Relaxed crystal structures

TlCrS2 (R3m), relaxed in r2SCAN:
{"group": "R3m", "cell": {"a": 3.328, "c": 25.166}, "sites": [["Tl", "3a", 0, 0, 0.8333], ["Cr", "3a", 0, 0, -0.0001], ["S", "3a", 0, 0, 0.2768], ["S", "3a", 0, 0, 0.3898]]}
